Relaxed structures from a DFT study of Mo on S's site in free-standing monolayer MoS2 (2H) under 4% biaxial tension

They can include metastable forms and reference structures, such as a clean host or a free molecule. Learned potentials proposed many of the starting structures, and made any amorphous part.

A slab (Mo37S71, charge +2), relaxed in r2SCAN+rVV10:
108
Lattice="19.7951 0 0 -9.8976 17.1431 0 0 0 19" pbc="T T F"
S 3.419 1.882 7.93
S 16.384 1.884 7.937
S -1.688 4.867 7.937
S 1.691 4.876 7.93
S -8.173 16.101 7.935
S 8.173 16.101 7.935
S 6.649 1.906 8.006
S 9.9 1.901 8.021
S 13.151 1.906 8.008
S 4.992 4.785 8.002
S 8.266 4.767 8.015
S 11.535 4.766 8.016
S 14.809 4.784 8.005
S 0 7.648 8.022
S 6.613 7.63 8.015
S 9.9 7.619 8.018
S 13.187 7.628 8.017
S -3.323 7.657 8.009
S 3.326 7.66 8.006
S -4.945 10.476 8.022
S -1.65 10.483 8.027
S 1.651 10.484 8.026
S 4.948 10.477 8.021
S 8.247 10.46 8.015
S 11.552 10.46 8.016
S -6.576 13.291 8.008
S -3.292 13.328 8.026
S 0.001 13.332 8.031
S 3.293 13.328 8.026
S 6.577 13.291 8.007
S 9.899 13.287 8.004
S -4.922 16.174 8.021
S -1.641 16.186 8.026
S 1.643 16.186 8.026
S 4.923 16.175 8.022
S 0.002 1.904 8.237
Mo 1.873 2.985 9.405
Mo 17.935 2.978 9.422
Mo 9.898 16.894 9.416
Mo 6.613 0.005 9.539
Mo 9.899 0 9.548
Mo 13.184 0.005 9.541
Mo 5.006 2.864 9.51
Mo 8.264 2.862 9.54
Mo 11.535 2.862 9.542
Mo 14.793 2.863 9.514
Mo 0.001 5.725 9.507
Mo 6.622 5.727 9.532
Mo 9.9 5.718 9.539
Mo 13.177 5.726 9.534
Mo 3.336 5.759 9.51
Mo 16.464 5.756 9.514
Mo -1.66 8.579 9.541
Mo 1.663 8.579 9.54
Mo 4.962 8.581 9.54
Mo 8.254 8.569 9.539
Mo 11.545 8.569 9.54
Mo 14.836 8.58 9.542
Mo -3.299 11.427 9.549
Mo 0.001 11.428 9.55
Mo 3.301 11.427 9.548
Mo 6.597 11.413 9.541
Mo 9.899 11.403 9.533
Mo 13.201 11.413 9.542
Mo 8.228 14.233 9.512
Mo 11.569 14.235 9.513
Mo -4.946 14.271 9.54
Mo -1.649 14.285 9.55
Mo 1.65 14.285 9.55
Mo 4.948 14.27 9.54
Mo -6.587 17.137 9.506
Mo 6.589 17.136 9.507
Mo 0.017 1.907 10.664
S 3.327 1.914 11.019
S 16.469 1.911 11.024
S -1.667 4.78 11.025
S 1.673 4.78 11.018
S 4.977 4.777 11.034
S 14.822 4.776 11.038
S 0.002 7.613 11.043
S 9.898 13.303 11.036
S -8.24 16.164 11.023
S -4.952 16.193 11.042
S 4.953 16.191 11.044
S 8.242 16.161 11.021
S 6.62 1.913 11.058
S 9.899 1.907 11.067
S 13.177 1.912 11.06
S 8.258 4.769 11.06
S 11.54 4.768 11.061
S -3.315 7.632 11.061
S 3.319 7.632 11.058
S 6.611 7.622 11.06
S 9.899 7.618 11.062
S 13.188 7.622 11.062
S -4.95 10.474 11.068
S -1.65 10.474 11.069
S 1.653 10.474 11.068
S 4.953 10.474 11.067
S 8.252 10.465 11.06
S 11.546 10.465 11.061
S -6.594 13.311 11.059
S -3.3 13.332 11.068
S 0.001 13.333 11.07
S 3.302 13.331 11.068
S 6.596 13.311 11.059
S -1.649 16.192 11.068
S 1.65 16.192 11.068

A slab (Mo37S71, charge +2, net moment 2 μB), relaxed in r2SCAN+rVV10:
108
Lattice="19.7951 0 0 -9.8976 17.1431 0 0 0 19" pbc="T T F"
S -1.689 5.006 7.874
S -8.059 16.033 7.876
S 16.348 1.889 7.966
S 14.777 4.795 8.02
S 13.162 7.627 8.038
S -3.331 7.726 7.998
S 0.021 7.677 8.048
S 11.537 10.44 8.038
S -4.933 10.485 8.024
S -1.622 10.514 8.043
S -6.522 13.252 7.998
S -3.253 13.338 8.044
S 9.892 13.254 8.02
S 8.16 16.065 7.964
S -4.89 16.181 8.05
S 3.283 1.905 8.066
S 6.591 1.906 8.086
S 9.882 1.909 8.09
S 13.161 1.931 8.074
S 1.642 4.749 8.066
S 4.923 4.746 8.1
S 8.214 4.749 8.09
S 11.5 4.758 8.068
S 3.297 7.611 8.085
S 6.571 7.594 8.09
S 9.862 7.597 8.068
S 8.222 10.435 8.068
S 1.674 10.498 8.075
S 4.945 10.459 8.089
S 3.323 13.341 8.085
S 6.602 13.287 8.073
S 0.036 13.354 8.073
S -1.619 16.201 8.076
S 1.669 16.207 8.086
S 4.944 16.186 8.07
S -0.09 1.852 8.361
Mo 17.865 3.147 9.325
Mo 10.003 16.753 9.327
Mo -3.361 5.83 9.485
Mo -0.026 5.757 9.533
Mo -4.968 8.603 9.544
Mo -1.659 8.612 9.549
Mo -6.581 11.396 9.544
Mo -8.18 14.174 9.486
Mo -4.919 14.257 9.55
Mo -6.577 17.099 9.534
Mo 9.911 0.008 9.605
Mo 13.215 0.022 9.597
Mo 4.928 2.832 9.603
Mo 1.664 2.866 9.614
Mo 8.23 2.851 9.611
Mo 11.526 2.868 9.602
Mo 14.816 2.9 9.562
Mo 3.268 5.709 9.602
Mo 6.571 5.698 9.613
Mo 9.868 5.707 9.596
Mo 13.158 5.733 9.561
Mo 8.227 8.548 9.596
Mo 1.656 8.592 9.589
Mo 4.935 8.558 9.61
Mo 11.526 8.558 9.566
Mo -3.283 11.438 9.558
Mo 0.019 11.448 9.584
Mo 3.313 11.436 9.604
Mo 6.597 11.402 9.601
Mo 9.894 11.383 9.561
Mo 8.269 14.234 9.561
Mo -1.624 14.293 9.584
Mo 1.676 14.301 9.601
Mo 4.977 14.289 9.597
Mo -3.279 17.138 9.59
Mo 6.598 17.139 9.563
Mo -0.643 1.534 10.671
S 14.832 4.823 11.047
S -1.735 4.856 10.986
S 9.943 13.287 11.048
S -8.212 16.069 10.987
S 3.242 1.846 11.112
S 6.582 1.886 11.122
S 9.89 1.908 11.125
S 13.205 1.939 11.105
S 16.595 1.927 11.079
S 1.571 4.744 11.111
S 4.913 4.741 11.12
S 8.227 4.754 11.126
S 11.531 4.777 11.107
S -0.021 7.64 11.069
S 3.275 7.614 11.121
S 6.582 7.604 11.125
S 9.886 7.612 11.106
S 13.184 7.633 11.075
S -3.326 7.672 11.055
S -4.941 10.48 11.073
S -1.645 10.493 11.084
S 1.653 10.491 11.112
S 4.948 10.466 11.125
S 8.253 10.452 11.107
S 11.553 10.456 11.075
S -6.567 13.283 11.056
S -3.283 13.329 11.085
S 0.02 13.345 11.108
S 3.326 13.346 11.119
S 6.631 13.32 11.105
S -4.942 16.162 11.069
S -1.635 16.186 11.113
S 1.675 16.207 11.119
S 4.982 16.208 11.104
S 8.315 16.257 11.08

A slab (Mo37S71, charge +2), relaxed in r2SCAN+rVV10:
108
Lattice="19.7951 0 0 -9.8976 17.1431 0 0 0 19" pbc="T T F"
S 0.001 1.905 7.885
S 3.356 1.863 8.007
S 16.444 1.864 8.01
S -1.641 4.829 8.01
S 1.643 4.831 8.007
S -8.185 16.164 8.01
S 8.188 16.165 8.01
S 6.62 1.907 8.063
S 9.899 1.907 8.072
S 13.178 1.907 8.064
S 4.956 4.766 8.053
S 8.254 4.765 8.067
S 11.544 4.765 8.068
S 14.842 4.765 8.055
S -3.311 7.635 8.064
S 3.313 7.635 8.063
S 6.605 7.621 8.067
S 9.899 7.619 8.069
S 13.193 7.621 8.068
S 0.001 7.676 8.053
S -4.95 10.475 8.073
S -1.652 10.489 8.071
S 1.654 10.489 8.071
S 4.952 10.475 8.072
S 8.25 10.471 8.068
S 11.548 10.471 8.068
S -6.59 13.315 8.064
S -3.289 13.325 8.071
S 0.001 13.334 8.075
S 3.291 13.325 8.071
S 6.592 13.315 8.063
S 9.899 13.327 8.055
S -4.899 16.162 8.053
S -1.636 16.187 8.071
S 1.639 16.187 8.071
S 4.902 16.163 8.054
Mo 0.001 0.016 9.463
Mo -1.635 2.85 9.462
Mo 1.64 2.852 9.456
Mo 0.001 5.754 9.536
Mo -6.563 17.123 9.536
Mo 6.566 17.123 9.538
Mo 6.612 0 9.584
Mo 9.899 0.002 9.594
Mo 13.185 0 9.585
Mo 4.95 2.853 9.56
Mo 8.252 2.862 9.589
Mo 11.546 2.862 9.59
Mo 14.848 2.852 9.562
Mo -3.294 5.717 9.562
Mo 3.297 5.717 9.56
Mo 6.599 5.714 9.582
Mo 9.899 5.717 9.589
Mo 13.198 5.714 9.584
Mo -1.655 8.583 9.585
Mo 1.657 8.583 9.584
Mo 4.956 8.572 9.589
Mo 8.252 8.57 9.589
Mo 11.546 8.57 9.59
Mo 14.842 8.572 9.591
Mo -3.3 11.428 9.594
Mo 0.001 11.431 9.595
Mo 3.302 11.428 9.594
Mo 6.602 11.424 9.59
Mo 9.899 11.429 9.583
Mo 13.195 11.424 9.59
Mo -8.243 14.288 9.561
Mo -4.941 14.275 9.585
Mo -1.646 14.285 9.595
Mo 1.648 14.285 9.595
Mo 4.943 14.275 9.585
Mo 8.245 14.288 9.561
S 3.253 1.886 11.045
S 16.544 1.885 11.048
S -1.607 4.732 11.048
S 1.61 4.731 11.046
S -8.253 16.241 11.048
S 8.256 16.24 11.048
Mo 0.008 1.91 11.082
S 6.591 1.911 11.097
S 9.898 1.911 11.112
S 13.206 1.91 11.099
S 4.941 4.757 11.086
S 8.247 4.767 11.108
S 11.55 4.767 11.108
S 14.856 4.757 11.088
S -3.299 7.61 11.099
S 0.001 7.628 11.086
S 3.302 7.61 11.097
S 6.602 7.615 11.107
S 9.898 7.619 11.111
S 13.195 7.615 11.109
S -4.953 10.474 11.113
S -1.651 10.478 11.113
S 1.654 10.477 11.112
S 4.955 10.473 11.112
S 8.254 10.476 11.108
S 11.543 10.476 11.108
S -6.606 13.338 11.098
S -3.298 13.331 11.113
S 0.001 13.334 11.115
S 3.3 13.33 11.113
S 6.608 13.337 11.098
S 9.898 13.344 11.088
S -4.94 16.186 11.086
S -1.646 16.193 11.112
S 1.648 16.192 11.113
S 4.942 16.186 11.087

A slab (Mo37S71, charge +2), relaxed in r2SCAN+rVV10:
108
Lattice="19.7951 0 0 -9.8976 17.1431 0 0 0 19" pbc="T T F"
S -0.009 1.9 7.857
S 16.413 1.869 7.944
S -1.635 4.87 7.917
S -8.146 16.149 7.921
S 8.175 16.132 7.944
S 3.272 1.919 8.028
S 13.182 1.927 8.049
S 1.649 4.731 8.026
S 14.825 4.764 8.018
S -3.308 7.642 8.023
S 13.185 7.62 8.042
S 0.018 7.657 8.022
S -4.948 10.477 8.04
S -1.641 10.49 8.04
S 11.543 10.466 8.044
S -6.583 13.315 8.027
S -3.283 13.334 8.041
S 9.89 13.313 8.021
S -4.908 16.187 8.026
S 4.92 16.173 8.033
S 6.584 1.918 8.059
S 9.888 1.916 8.063
S 4.939 4.755 8.059
S 8.234 4.761 8.064
S 11.53 4.765 8.054
S 3.305 7.599 8.057
S 6.592 7.607 8.065
S 9.885 7.612 8.056
S 1.665 10.484 8.052
S 4.954 10.461 8.064
S 8.243 10.459 8.056
S 0.013 13.341 8.052
S 3.308 13.329 8.056
S 6.611 13.308 8.051
S -1.636 16.2 8.053
S 1.651 16.199 8.056
Mo 18.115 2.892 9.318
Mo 9.909 17.098 9.319
Mo 3.309 0.005 9.511
Mo 1.537 2.793 9.517
Mo 14.861 2.871 9.542
Mo 0.01 5.721 9.507
Mo 16.495 5.711 9.508
Mo -1.646 8.577 9.547
Mo -4.942 14.285 9.55
Mo 8.266 14.289 9.545
Mo 11.544 14.286 9.512
Mo 6.591 17.137 9.504
Mo 6.602 0.004 9.566
Mo 9.902 0.009 9.578
Mo 13.204 0.012 9.566
Mo 4.912 2.855 9.571
Mo 8.234 2.861 9.584
Mo 11.542 2.866 9.579
Mo 3.28 5.684 9.569
Mo 6.585 5.706 9.586
Mo 9.888 5.714 9.58
Mo 13.193 5.716 9.561
Mo 1.656 8.572 9.564
Mo 4.946 8.556 9.584
Mo 8.244 8.562 9.582
Mo 11.541 8.567 9.568
Mo 14.844 8.572 9.556
Mo -3.296 11.43 9.561
Mo 0.009 11.433 9.568
Mo 3.309 11.427 9.579
Mo 6.604 11.417 9.581
Mo 9.898 11.423 9.563
Mo 13.196 11.425 9.558
Mo -1.641 14.291 9.569
Mo 1.661 14.292 9.574
Mo 4.962 14.284 9.567
S -1.601 4.692 10.963
S -8.288 16.269 10.965
Mo -0.683 1.507 11.143
S 3.197 1.88 11.053
S 6.569 1.904 11.093
S 9.892 1.911 11.1
S 13.22 1.924 11.077
S 16.623 1.873 11.061
S 1.577 4.688 11.051
S 4.923 4.747 11.098
S 8.238 4.76 11.105
S 11.548 4.77 11.094
S 14.865 4.771 11.055
S -3.293 7.599 11.053
S -0.001 7.608 11.054
S 3.284 7.594 11.092
S 6.592 7.609 11.106
S 9.897 7.617 11.099
S 13.198 7.619 11.081
S -4.947 10.476 11.079
S -1.647 10.473 11.078
S 1.654 10.474 11.09
S 4.951 10.466 11.101
S 8.256 10.471 11.097
S 11.549 10.475 11.083
S -6.611 13.348 11.057
S -3.299 13.335 11.079
S 0.008 13.337 11.09
S 3.314 13.337 11.092
S 6.625 13.341 11.08
S 9.915 13.342 11.059
S -4.959 16.195 11.057
S -1.648 16.194 11.091
S 1.662 16.201 11.091
S 4.966 16.2 11.064
S 8.281 16.307 11.06

A slab (Mo37S71, charge +2, net moment 4 μB), relaxed in r2SCAN+rVV10:
108
Lattice="19.7951 0 0 -9.8976 17.1431 0 0 0 19" pbc="T T F"
S -1.689 4.996 7.887
S -8.064 16.039 7.887
S 3.304 1.913 8.045
S 16.352 1.888 7.964
S 1.659 4.76 8.045
S 14.788 4.789 8.023
S 13.167 7.625 8.033
S -3.328 7.723 7.992
S 0.021 7.668 8.035
S 11.538 10.447 8.032
S -4.936 10.483 8.018
S -1.628 10.508 8.029
S -6.522 13.256 7.992
S -3.261 13.335 8.029
S 9.893 13.269 8.022
S 8.161 16.075 7.963
S -4.895 16.183 8.036
S 6.595 1.911 8.07
S 9.883 1.912 8.074
S 13.154 1.921 8.057
S 4.937 4.754 8.087
S 8.224 4.756 8.079
S 11.509 4.761 8.06
S 3.303 7.612 8.069
S 6.581 7.6 8.078
S 9.87 7.602 8.062
S 8.228 10.443 8.059
S 1.668 10.489 8.056
S 4.947 10.459 8.074
S 0.024 13.347 8.053
S 3.306 13.328 8.064
S 6.591 13.288 8.057
S -1.629 16.2 8.056
S 1.649 16.199 8.064
S 4.915 16.171 8.053
S -0.101 1.847 8.481
Mo 17.865 3.14 9.342
Mo 10.002 16.758 9.34
Mo 14.812 2.873 9.55
Mo -0.016 5.747 9.523
Mo -3.347 5.834 9.489
Mo -4.965 8.601 9.539
Mo -1.658 8.61 9.538
Mo -6.581 11.399 9.538
Mo -3.285 11.436 9.546
Mo -8.167 14.184 9.489
Mo 8.245 14.247 9.549
Mo -4.919 14.259 9.538
Mo -6.577 17.112 9.523
Mo 6.563 17.123 9.546
Mo 6.617 -0.001 9.572
Mo 9.901 0.004 9.586
Mo 13.187 0.011 9.577
Mo 4.94 2.838 9.592
Mo 1.697 2.883 9.578
Mo 8.234 2.856 9.596
Mo 11.528 2.866 9.588
Mo 3.279 5.715 9.592
Mo 6.582 5.704 9.601
Mo 9.875 5.71 9.587
Mo 13.164 5.731 9.556
Mo 1.658 8.588 9.572
Mo 4.941 8.559 9.595
Mo 8.233 8.554 9.586
Mo 11.533 8.562 9.56
Mo 0.013 11.441 9.566
Mo 3.305 11.428 9.585
Mo 6.596 11.407 9.588
Mo 9.896 11.392 9.555
Mo -1.632 14.29 9.566
Mo 1.662 14.293 9.58
Mo 4.954 14.271 9.577
Mo -0.688 1.507 10.833
S 14.84 4.809 11.035
S -1.725 4.861 10.993
S 9.936 13.304 11.035
S -8.199 16.075 10.992
S 3.251 1.862 11.096
S 6.589 1.889 11.107
S 9.889 1.905 11.108
S 13.195 1.924 11.092
S 16.598 1.91 11.069
S 1.59 4.741 11.095
S 4.924 4.747 11.107
S 8.235 4.757 11.113
S 11.537 4.774 11.096
S -0.014 7.635 11.055
S 3.281 7.618 11.106
S 6.588 7.61 11.113
S 9.891 7.615 11.095
S 13.189 7.632 11.069
S -3.321 7.677 11.053
S -4.939 10.481 11.064
S -1.646 10.491 11.071
S 1.648 10.485 11.094
S 4.945 10.468 11.107
S 8.254 10.461 11.096
S 11.554 10.462 11.069
S -6.559 13.285 11.053
S -3.284 13.329 11.071
S 0.01 13.339 11.088
S 3.308 13.335 11.1
S 6.615 13.322 11.091
S -4.942 16.169 11.055
S -1.642 16.184 11.095
S 1.656 16.197 11.1
S 4.946 16.189 11.078
S 8.304 16.275 11.067

A slab (Mo37S71), relaxed in r2SCAN+rVV10:
108
Lattice="19.7951 0 0 -9.8976 17.1431 0 0 0 19" pbc="T T F"
S -1.686 5.014 7.872
S -8.045 16.031 7.871
S 16.366 1.898 8.012
S 14.785 4.794 8.029
S 13.164 7.628 8.039
S -3.326 7.731 7.997
S 0.02 7.677 8.042
S 11.539 10.444 8.039
S -4.928 10.487 8.022
S -1.619 10.516 8.038
S -6.514 13.254 7.998
S -3.248 13.339 8.038
S 9.896 13.264 8.03
S 8.179 16.083 8.015
S -4.887 16.177 8.042
S 3.273 1.901 8.071
S 6.582 1.904 8.085
S 9.879 1.909 8.09
S 13.166 1.929 8.083
S 1.635 4.74 8.071
S 4.912 4.74 8.103
S 8.208 4.748 8.092
S 11.5 4.758 8.072
S 3.291 7.605 8.085
S 6.566 7.591 8.092
S 9.859 7.597 8.07
S 8.221 10.438 8.073
S 1.674 10.496 8.073
S 4.944 10.458 8.091
S 3.324 13.342 8.089
S 6.606 13.296 8.084
S 0.038 13.354 8.069
S -1.619 16.201 8.073
S 1.668 16.206 8.088
S 4.947 16.189 8.083
S -0.098 1.848 8.372
Mo 17.893 3.181 9.372
Mo 10.057 16.763 9.373
Mo -3.352 5.843 9.492
Mo -0.039 5.764 9.536
Mo -4.963 8.607 9.544
Mo -1.656 8.619 9.548
Mo -6.574 11.397 9.544
Mo -8.162 14.175 9.493
Mo -4.909 14.256 9.548
Mo -6.573 17.082 9.536
Mo 9.909 0.006 9.605
Mo 13.209 0.017 9.606
Mo 4.92 2.825 9.607
Mo 8.223 2.848 9.612
Mo 1.654 2.86 9.613
Mo 11.523 2.867 9.605
Mo 14.815 2.905 9.576
Mo 3.258 5.705 9.607
Mo 6.564 5.694 9.616
Mo 9.865 5.705 9.598
Mo 13.16 5.735 9.564
Mo 8.224 8.547 9.599
Mo 1.652 8.592 9.588
Mo 4.929 8.554 9.612
Mo 11.528 8.56 9.567
Mo -3.277 11.44 9.556
Mo 0.02 11.449 9.582
Mo 3.311 11.435 9.606
Mo 6.595 11.403 9.606
Mo 9.898 11.386 9.565
Mo 8.275 14.236 9.577
Mo -1.621 14.291 9.582
Mo 1.673 14.299 9.603
Mo 4.972 14.288 9.607
Mo -3.28 17.134 9.588
Mo 6.577 17.133 9.602
Mo -0.734 1.478 10.659
S -1.731 4.885 11.018
S -8.179 16.057 11.02
S 3.232 1.837 11.114
S 6.575 1.881 11.125
S 9.883 1.907 11.127
S 13.197 1.938 11.112
S 16.566 1.943 11.103
S 1.558 4.737 11.115
S 4.903 4.735 11.125
S 8.221 4.751 11.129
S 11.529 4.778 11.109
S 14.836 4.834 11.054
S -0.021 7.646 11.074
S 3.267 7.611 11.125
S 6.576 7.601 11.129
S 9.885 7.612 11.107
S 13.187 7.637 11.075
S -3.321 7.684 11.059
S -4.934 10.484 11.073
S -1.642 10.496 11.084
S 1.651 10.49 11.113
S 4.944 10.463 11.128
S 8.253 10.452 11.11
S 11.558 10.458 11.076
S -6.552 13.281 11.059
S -3.277 13.329 11.085
S 0.018 13.343 11.109
S 3.32 13.342 11.124
S 6.629 13.318 11.113
S 9.956 13.288 11.055
S -4.935 16.157 11.074
S -1.637 16.184 11.113
S 1.667 16.204 11.124
S 4.961 16.198 11.127
S 8.316 16.236 11.103

A slab (Mo37S71, net moment 2 μB), relaxed in r2SCAN+rVV10:
108
Lattice="19.7951 0 0 -9.8976 17.1431 0 0 0 19" pbc="T T F"
S -0.001 1.93 7.811
S 3.348 1.892 7.883
S 6.615 1.91 7.943
S 13.18 1.91 7.943
S 16.447 1.893 7.883
S -1.648 4.791 7.902
S 1.647 4.791 7.902
S 4.954 4.769 7.946
S 14.841 4.769 7.946
S -0.001 7.633 7.948
S 9.897 13.341 7.947
S -8.168 16.16 7.859
S -4.9 16.171 7.922
S -1.636 16.184 7.949
S 1.635 16.184 7.949
S 4.898 16.171 7.921
S 8.167 16.16 7.858
S 9.897 1.908 7.956
S 8.251 4.769 7.962
S 11.544 4.769 7.962
S -3.303 7.618 7.96
S 3.302 7.619 7.96
S 6.6 7.624 7.968
S 9.897 7.626 7.97
S 13.195 7.624 7.968
S -4.95 10.472 7.968
S -1.651 10.473 7.963
S 1.65 10.473 7.962
S 4.95 10.472 7.968
S 8.249 10.481 7.969
S 11.545 10.481 7.969
S -6.595 13.322 7.953
S -3.291 13.321 7.955
S -0.001 13.325 7.958
S 3.29 13.321 7.954
S 6.594 13.323 7.952
Mo 0 0.009 9.26
Mo 3.336 0.004 9.406
Mo 16.458 0.003 9.405
Mo 1.651 2.829 9.35
Mo 18.144 2.829 9.351
Mo 4.95 2.856 9.447
Mo 14.845 2.856 9.447
Mo 0 5.709 9.443
Mo -8.244 14.309 9.446
Mo 8.244 14.31 9.446
Mo 6.613 -0.001 9.458
Mo 9.897 -0.001 9.472
Mo 13.182 -0.001 9.458
Mo 8.249 2.859 9.474
Mo 11.545 2.859 9.474
Mo -3.292 5.699 9.458
Mo 3.291 5.699 9.457
Mo 6.596 5.715 9.478
Mo 9.897 5.719 9.484
Mo 13.198 5.715 9.478
Mo -4.947 8.568 9.486
Mo -1.649 8.566 9.476
Mo 1.648 8.566 9.476
Mo 4.946 8.568 9.485
Mo 8.248 8.577 9.488
Mo 11.546 8.577 9.488
Mo -6.599 11.433 9.484
Mo -3.298 11.425 9.482
Mo -0.001 11.424 9.48
Mo 3.297 11.425 9.482
Mo 6.598 11.434 9.483
Mo 9.897 11.444 9.481
Mo -4.941 14.284 9.462
Mo -1.646 14.282 9.474
Mo 1.646 14.282 9.474
Mo 4.939 14.284 9.462
S 3.241 1.892 10.93
S 16.554 1.891 10.929
S -1.604 4.676 10.941
S 1.603 4.677 10.941
S -8.273 16.319 10.901
S 8.271 16.319 10.9
S 6.588 1.903 10.978
S 9.897 1.904 10.992
S 13.206 1.903 10.978
S 4.935 4.749 10.979
S 14.859 4.749 10.979
S 8.245 4.761 10.997
S 11.55 4.761 10.997
S -3.29 7.596 10.992
S 0 7.599 10.982
S 3.289 7.596 10.992
S 6.595 7.616 11.002
S 9.897 7.622 11.006
S 13.199 7.616 11.003
S -4.948 10.477 11.002
S -1.649 10.469 10.998
S 1.648 10.469 10.998
S 4.947 10.477 11.002
S 8.25 10.489 11.002
S 11.545 10.489 11.003
S -3.3 13.335 10.992
S 0 13.331 10.995
S 3.299 13.335 10.991
S -6.606 13.36 10.982
S 6.605 13.361 10.981
S 9.897 13.375 10.974
S -4.944 16.199 10.959
S -1.648 16.191 10.988
S 1.648 16.191 10.988
S 4.944 16.199 10.958
Mo 0 1.631 11.189

A slab (Mo37S71, net moment 4 μB), relaxed in r2SCAN+rVV10:
108
Lattice="19.7951 0 0 -9.8976 17.1431 0 0 0 19" pbc="T T F"
S 1.646 4.831 7.742
S 8.187 16.158 7.742
S -0.003 1.906 7.783
S 3.347 1.89 7.758
S 6.609 1.908 7.826
S 9.902 1.907 7.837
S 13.199 1.909 7.833
S 16.491 1.915 7.788
S -1.662 4.759 7.789
S 4.96 4.762 7.813
S 8.255 4.761 7.834
S 11.552 4.761 7.841
S 14.848 4.76 7.836
S -3.303 7.614 7.832
S -0.008 7.64 7.81
S 3.305 7.636 7.809
S 6.603 7.619 7.825
S 9.902 7.615 7.836
S 13.2 7.614 7.84
S -4.949 10.47 7.836
S -1.655 10.48 7.828
S 1.646 10.484 7.819
S 4.947 10.476 7.821
S 8.249 10.471 7.825
S 11.551 10.469 7.833
S -6.597 13.321 7.825
S -3.299 13.329 7.83
S -0.005 13.336 7.827
S 3.29 13.332 7.819
S 6.585 13.318 7.809
S 9.901 13.322 7.812
S -8.215 16.156 7.758
S -4.932 16.18 7.813
S -1.647 16.191 7.83
S 1.643 16.192 7.828
S 4.927 16.185 7.81
Mo 1.687 2.9 9.205
Mo 9.877 17.09 9.206
Mo 3.296 0 9.3
Mo 6.598 0.001 9.342
Mo 13.194 -0.001 9.342
Mo -1.64 2.849 9.292
Mo 4.949 2.858 9.33
Mo 14.861 2.853 9.346
Mo -3.29 5.703 9.346
Mo 0.004 5.714 9.302
Mo 3.297 5.724 9.312
Mo 6.599 5.715 9.342
Mo -1.651 8.573 9.342
Mo 1.65 8.577 9.33
Mo 4.948 8.574 9.338
Mo 8.248 8.57 9.347
Mo -0.002 11.43 9.343
Mo 3.296 11.43 9.339
Mo 6.596 11.427 9.338
Mo 9.896 11.426 9.341
Mo -4.951 14.284 9.341
Mo -1.652 14.286 9.348
Mo 1.647 14.286 9.344
Mo 4.944 14.282 9.33
Mo 8.239 14.282 9.311
Mo 11.545 14.283 9.328
Mo 6.601 17.138 9.302
Mo 9.897 0 9.351
Mo 8.249 2.857 9.353
Mo 11.552 2.855 9.356
Mo 9.9 5.713 9.356
Mo 13.203 5.71 9.359
Mo -4.946 8.567 9.356
Mo 11.549 8.568 9.355
Mo -6.599 11.427 9.352
Mo -3.3 11.428 9.351
S 3.199 1.908 10.814
S 16.565 1.884 10.825
S -1.598 4.71 10.825
S 1.625 4.724 10.801
S 4.934 4.763 10.843
S 0.004 7.609 10.84
S 3.294 7.614 10.847
S 6.6 13.34 10.846
S 9.889 13.343 10.842
S -4.967 16.2 10.842
S 4.96 16.191 10.84
S 8.268 16.23 10.802
S -8.304 16.271 10.815
S 6.585 1.906 10.86
S 9.899 1.903 10.872
S 13.211 1.898 10.865
S 8.243 4.763 10.869
S 11.55 4.759 10.875
S 14.861 4.753 10.869
S -3.288 7.609 10.865
S 6.594 7.62 10.86
S 9.896 7.619 10.871
S 13.2 7.617 10.875
S -4.948 10.475 10.871
S -1.648 10.475 10.864
S 1.649 10.474 10.856
S 4.946 10.477 10.857
S 8.245 10.479 10.86
S 11.543 10.479 10.868
S -6.608 13.343 10.859
S -3.304 13.336 10.865
S -0.001 13.333 10.863
S 3.3 13.334 10.857
S -1.655 16.191 10.866
S 1.651 16.188 10.864
Mo 0.406 1.672 11.258
